Relaxed structures: bilayer PbBi2Te4

The layers stand free in vacuum.

The bilayer (4 Bi, 2 Pb and 8 Te atoms), relaxed in r2SCAN+rVV10:
14
Lattice="4.4338 0 0 -2.2169 3.8398 0 0 0 43.2" pbc="T T F"
Te 2.217 1.28 8.806
Bi 0 2.56 10.48
Te 0 0 12.512
Pb 2.217 1.28 14.466
Te 0 2.56 16.42
Bi 0 0 18.448
Te 2.217 1.28 20.129
Te 0 2.56 23.071
Bi 0 0 24.752
Te 2.217 1.28 26.78
Pb 0 2.56 28.734
Te 0 0 30.688
Bi 2.217 1.28 32.72
Te 0 2.56 34.394

One layer alone (2 Bi, 1 Pb and 4 Te atoms), relaxed in r2SCAN+rVV10:
7
Lattice="4.4338 0 0 -2.2169 3.8398 0 0 0 43.2" pbc="T T F"
Te 0 2.56 23.073
Bi 0 0 24.746
Te 2.217 1.28 26.778
Pb 0 2.56 28.734
Te 0 0 30.69
Bi 2.217 1.28 32.722
Te 0 2.56 34.394
